Relaxed point defects in CaN24Zr6Li18Hf6Mg2 (P-3m1)

Each is one defect in a periodic cell, named by the atoms that it adds and removes. Nearby atoms may have rearranged, and its site needn't be the most stable one. Unless it was free, the lattice is the bulk crystal's, which may come from another functional.

One N vacancy (Ca7Hf42Li126Mg14N167Zr42), relaxed in r2SCAN:
398
Lattice="-8.1321 -2.817 0 6.5057 -5.6341 0 0 0 64.6983" pbc="T T T"
N -0.008 -7.518 1.622
N -4.89 -4.679 1.597
N -1.635 -4.713 1.597
N 1.626 -4.695 1.603
N 4.888 -4.7 1.622
N -3.233 -1.877 1.597
N -0.001 -1.868 1.622
Zr -1.629 -6.483 2.737
Zr -6.426 -3.799 2.737
Zr -1.703 -0.987 2.737
Zr 1.587 -6.567 2.819
Zr -3.253 -3.756 2.848
Zr 3.267 -3.794 2.819
Zr 0.026 -3.725 2.819
N -3.236 -5.637 4.043
N -0.003 -5.643 4.043
N 3.262 -5.632 4.043
N -4.89 -2.83 4.043
N -1.632 -2.801 4.043
N 1.62 -2.81 4.043
Li 0.056 -7.485 4.94
Li -4.893 -4.703 4.911
Li -1.612 -4.703 4.911
Li 1.626 -4.695 4.918
Li 4.828 -4.66 4.94
Li -3.253 -1.862 4.911
Li -0.005 -1.94 4.94
Li -3.242 -5.619 6.192
Li -0.009 -5.629 6.194
Li 3.252 -5.644 6.194
Li -4.872 -2.834 6.192
Li -1.645 -2.815 6.192
Li 1.635 -2.812 6.194
Li 0 0 6.259
N 0 -7.512 7.064
N -4.876 -4.697 7.067
N -1.627 -4.692 7.067
N 1.626 -4.695 7.062
N 4.879 -4.695 7.064
N -3.256 -1.88 7.067
N 0 -1.878 7.064
Zr -1.626 -6.57 8.292
Zr 1.625 -6.574 8.279
Zr -6.503 -3.758 8.292
Zr -3.253 -3.756 8.29
Zr 0 -3.754 8.279
Zr 3.255 -3.757 8.279
Zr -1.629 -0.94 8.292
N -3.252 -5.634 9.504
N 0 -5.633 9.501
N 3.252 -5.635 9.501
N -4.88 -2.818 9.504
N -1.627 -2.816 9.504
N 1.627 -2.817 9.501
N 0 0 9.504
Li 0.002 -7.511 10.379
Li -4.878 -4.699 10.378
Li -1.624 -4.692 10.378
Li 1.626 -4.695 10.372
Li 4.877 -4.694 10.379
Li -3.256 -1.877 10.378
Li 0 -1.881 10.379
Li -3.251 -5.634 11.642
Li 0.001 -5.634 11.642
Li 3.252 -5.634 11.642
Li -4.88 -2.819 11.642
Li -1.628 -2.816 11.642
Li 1.626 -2.818 11.642
Li 0 0 11.641
N 0 -7.512 12.512
N -4.879 -4.695 12.512
N -1.626 -4.695 12.512
N 1.626 -4.695 12.512
N 4.879 -4.695 12.512
N -3.253 -1.878 12.512
N 0 -1.878 12.512
Zr -1.626 -6.573 13.732
Zr 1.626 -6.573 13.732
Zr -6.506 -3.756 13.732
Zr -3.253 -3.756 13.732
Zr 0 -3.756 13.732
Zr 3.253 -3.756 13.732
Zr -1.626 -0.939 13.732
N -3.253 -5.634 14.949
N 0 -5.634 14.949
N 3.253 -5.634 14.949
N -4.879 -2.817 14.949
N -1.627 -2.817 14.949
N 1.626 -2.817 14.949
N 0 0 14.949
Li 0 -7.512 15.824
Li -4.879 -4.695 15.824
Li -1.626 -4.695 15.824
Li 1.626 -4.695 15.824
Li 4.879 -4.695 15.824
Li -3.253 -1.878 15.824
Li 0 -1.878 15.824
Li -3.253 -5.634 17.085
Li 0 -5.634 17.085
Li 3.253 -5.634 17.085
Li -4.879 -2.817 17.085
Li -1.626 -2.817 17.085
Li 1.626 -2.817 17.085
Li 0 0 17.085
N 0 -7.512 17.96
N -4.879 -4.695 17.96
N -1.626 -4.695 17.96
N 1.626 -4.695 17.96
N 4.879 -4.695 17.96
N -3.253 -1.878 17.96
N 0 -1.878 17.96
Hf -1.626 -6.573 19.159
Hf 1.626 -6.573 19.159
Hf -6.506 -3.756 19.159
Hf -3.253 -3.756 19.159
Hf 0 -3.756 19.159
Hf 3.253 -3.756 19.159
Hf -1.626 -0.939 19.159
N -3.253 -5.634 20.35
N 0 -5.634 20.35
N 3.253 -5.634 20.35
N -4.879 -2.817 20.35
N -1.626 -2.817 20.35
N 1.626 -2.817 20.35
N 0 0 20.349
Mg 0 -7.512 21.698
Mg -4.879 -4.695 21.698
Mg -1.626 -4.695 21.698
Mg 1.626 -4.695 21.698
Mg 4.879 -4.695 21.698
Mg -3.253 -1.878 21.698
Mg 0 -1.878 21.698
N -1.626 -6.573 23.043
N 1.626 -6.573 23.043
N -6.506 -3.756 23.043
N -3.253 -3.756 23.043
N 0 -3.756 23.043
N 3.253 -3.756 23.043
N -1.626 -0.939 23.043
Hf -3.253 -5.634 24.236
Hf 0 -5.634 24.236
Hf 3.253 -5.634 24.236
Hf -4.879 -2.817 24.236
Hf -1.626 -2.817 24.236
Hf 1.626 -2.817 24.236
Hf 0 0 24.236
N 0 -7.512 25.432
N -4.879 -4.695 25.432
N -1.626 -4.695 25.432
N 1.626 -4.695 25.432
N 4.879 -4.695 25.432
N -3.253 -1.878 25.432
N 0 -1.878 25.432
Li -1.626 -6.573 26.313
Li 1.626 -6.573 26.313
Li -6.506 -3.756 26.313
Li -3.253 -3.756 26.313
Li 0 -3.756 26.313
Li 3.253 -3.756 26.313
Li -1.626 -0.939 26.313
Li 0 -7.512 27.571
Li -4.879 -4.695 27.571
Li -1.626 -4.695 27.571
Li 1.626 -4.695 27.571
Li 4.879 -4.695 27.571
Li -3.253 -1.878 27.571
Li 0 -1.878 27.571
N -1.626 -6.573 28.447
N 1.626 -6.573 28.447
N -6.506 -3.756 28.447
N -3.253 -3.756 28.447
N 0 -3.756 28.447
N 3.253 -3.756 28.447
N -1.626 -0.939 28.447
Hf -3.253 -5.634 29.647
Hf 0 -5.634 29.647
Hf 3.253 -5.634 29.647
Hf -4.879 -2.817 29.647
Hf -1.626 -2.817 29.647
Hf 1.626 -2.817 29.647
Hf 0 0 29.647
N 0 -7.512 30.844
N -4.879 -4.695 30.844
N -1.626 -4.695 30.844
N 1.626 -4.695 30.844
N 4.879 -4.695 30.844
N -3.253 -1.878 30.844
N 0 -1.878 30.844
Li -1.626 -6.573 31.724
Li 1.626 -6.573 31.724
Li -6.506 -3.756 31.724
Li -3.253 -3.756 31.724
Li 0 -3.756 31.724
Li 3.253 -3.756 31.724
Li -1.626 -0.939 31.724
Li 0 -7.512 32.983
Li -4.879 -4.695 32.983
Li -1.626 -4.695 32.983
Li 1.626 -4.695 32.983
Li 4.879 -4.695 32.983
Li -3.253 -1.878 32.983
Li 0 -1.878 32.983
N -1.626 -6.573 33.858
N 1.626 -6.573 33.859
N -6.506 -3.756 33.858
N -3.253 -3.756 33.858
N 0 -3.756 33.859
N 3.253 -3.756 33.859
N -1.626 -0.939 33.858
Hf -3.253 -5.634 35.058
Hf 0 -5.634 35.058
Hf 3.253 -5.634 35.058
Hf -4.879 -2.817 35.058
Hf -1.626 -2.817 35.058
Hf 1.626 -2.817 35.058
Hf 0 0 35.058
N 0 -7.512 36.255
N -4.879 -4.695 36.255
N -1.626 -4.695 36.255
N 1.626 -4.695 36.255
N 4.879 -4.695 36.255
N -3.253 -1.878 36.255
N 0 -1.878 36.255
Li -1.626 -6.573 37.136
Li 1.626 -6.573 37.136
Li -6.506 -3.756 37.136
Li -3.253 -3.756 37.136
Li 0 -3.756 37.136
Li 3.253 -3.756 37.136
Li -1.626 -0.939 37.136
Li 0 -7.512 38.394
Li -4.879 -4.695 38.394
Li -1.626 -4.695 38.394
Li 1.626 -4.695 38.394
Li 4.879 -4.695 38.394
Li -3.253 -1.878 38.394
Li 0 -1.878 38.394
N -1.626 -6.573 39.27
N 1.626 -6.573 39.27
N -6.506 -3.756 39.27
N -3.253 -3.756 39.271
N 0 -3.756 39.27
N 3.253 -3.756 39.27
N -1.626 -0.939 39.27
Hf -3.253 -5.634 40.47
Hf 0 -5.634 40.47
Hf 3.253 -5.634 40.47
Hf -4.879 -2.817 40.47
Hf -1.626 -2.817 40.47
Hf 1.626 -2.817 40.47
Hf 0 0 40.47
N 0 -7.512 41.66
N -4.879 -4.695 41.66
N -1.626 -4.695 41.66
N 1.626 -4.695 41.66
N 4.879 -4.695 41.66
N -3.253 -1.878 41.66
N 0 -1.878 41.66
Mg -1.626 -6.573 43.009
Mg 1.626 -6.573 43.009
Mg -6.506 -3.756 43.009
Mg -3.253 -3.756 43.009
Mg 0 -3.756 43.009
Mg 3.253 -3.756 43.009
Mg -1.626 -0.939 43.009
N -3.253 -5.634 44.353
N 0 -5.634 44.354
N 3.253 -5.634 44.354
N -4.879 -2.817 44.353
N -1.626 -2.817 44.353
N 1.626 -2.817 44.354
N 0 0 44.354
Hf 0 -7.512 45.547
Hf -4.879 -4.695 45.547
Hf -1.626 -4.695 45.547
Hf 1.626 -4.695 45.547
Hf 4.879 -4.695 45.547
Hf -3.253 -1.878 45.547
Hf 0 -1.878 45.547
N -1.626 -6.573 46.743
N 1.626 -6.573 46.743
N -6.506 -3.756 46.743
N -3.253 -3.756 46.743
N 0 -3.756 46.743
N 3.253 -3.756 46.743
N -1.626 -0.939 46.743
Li -3.253 -5.634 47.623
Li 0 -5.634 47.623
Li 3.253 -5.634 47.623
Li -4.879 -2.817 47.623
Li -1.626 -2.817 47.623
Li 1.626 -2.817 47.623
Li 0 0 47.623
Li -1.626 -6.573 48.885
Li 1.626 -6.573 48.885
Li -6.506 -3.756 48.885
Li -3.253 -3.756 48.885
Li 0 -3.756 48.885
Li 3.253 -3.756 48.885
Li -1.626 -0.939 48.885
N -3.253 -5.634 49.755
N 0 -5.634 49.756
N 3.253 -5.634 49.756
N -4.879 -2.817 49.755
N -1.626 -2.817 49.755
N 1.626 -2.817 49.756
N 0 0 49.756
Zr 0 -7.512 50.975
Zr -4.879 -4.695 50.975
Zr -1.626 -4.695 50.975
Zr 1.626 -4.695 50.975
Zr 4.879 -4.695 50.975
Zr -3.253 -1.878 50.975
Zr 0 -1.878 50.975
N -1.626 -6.573 52.192
N 1.626 -6.573 52.192
N -6.506 -3.756 52.192
N -3.253 -3.756 52.192
N 0 -3.756 52.192
N 3.253 -3.756 52.192
N -1.626 -0.939 52.192
Li -3.253 -5.634 53.067
Li 0 -5.634 53.067
Li 3.253 -5.634 53.067
Li -4.879 -2.817 53.067
Li -1.626 -2.817 53.067
Li 1.627 -2.817 53.067
Li 0 0 53.067
Li -1.626 -6.573 54.332
Li 1.626 -6.573 54.331
Li -6.506 -3.756 54.332
Li -3.253 -3.756 54.331
Li 0 -3.756 54.331
Li 3.253 -3.756 54.331
Li -1.626 -0.939 54.332
N -3.253 -5.634 55.202
N 0 -5.634 55.202
N 3.253 -5.634 55.202
N -4.879 -2.817 55.202
N -1.626 -2.817 55.202
N 1.626 -2.817 55.202
N 0 0 55.202
Zr 0 -7.512 56.422
Zr -4.879 -4.695 56.422
Zr -1.626 -4.695 56.422
Zr 1.626 -4.695 56.422
Zr 4.879 -4.695 56.422
Zr -3.253 -1.878 56.422
Zr 0 -1.878 56.422
N -1.626 -6.573 57.639
N 1.626 -6.573 57.639
N -6.506 -3.756 57.639
N -3.253 -3.756 57.638
N 0 -3.756 57.639
N 3.253 -3.756 57.639
N -1.626 -0.939 57.639
Li -3.252 -5.634 58.514
Li 0 -5.634 58.514
Li 3.252 -5.635 58.514
Li -4.88 -2.818 58.514
Li -1.627 -2.816 58.514
Li 1.627 -2.817 58.514
Li 0 0 58.514
Li -1.626 -6.574 59.782
Li 1.626 -6.575 59.781
Li -6.507 -3.756 59.782
Li -3.253 -3.756 59.78
Li -0.001 -3.754 59.781
Li 3.255 -3.756 59.781
Li -1.626 -0.938 59.782
N -3.252 -5.634 60.649
N 0 -5.634 60.65
N 3.252 -5.634 60.65
N -4.879 -2.818 60.649
N -1.627 -2.817 60.649
N 1.627 -2.817 60.65
N 0 0 60.652
Zr -0.001 -7.513 61.869
Zr -4.88 -4.694 61.865
Zr -1.627 -4.696 61.865
Zr 1.626 -4.695 61.861
Zr 4.881 -4.695 61.869
Zr -3.252 -1.878 61.865
Zr 0 -1.877 61.869
N -1.627 -6.573 63.099
N 1.625 -6.573 63.097
N -6.505 -3.755 63.099
N -3.253 -3.756 63.099
N 0 -3.755 63.097
N 3.254 -3.757 63.097
N -1.626 -0.94 63.099
Ca -3.261 -5.632 64.661
Ca 0.007 -5.628 64.663
Ca 3.244 -5.631 64.663
Ca -4.874 -2.811 64.661
Ca -1.624 -2.825 64.661
Ca 1.628 -2.826 64.663
Ca 0 0 64.683
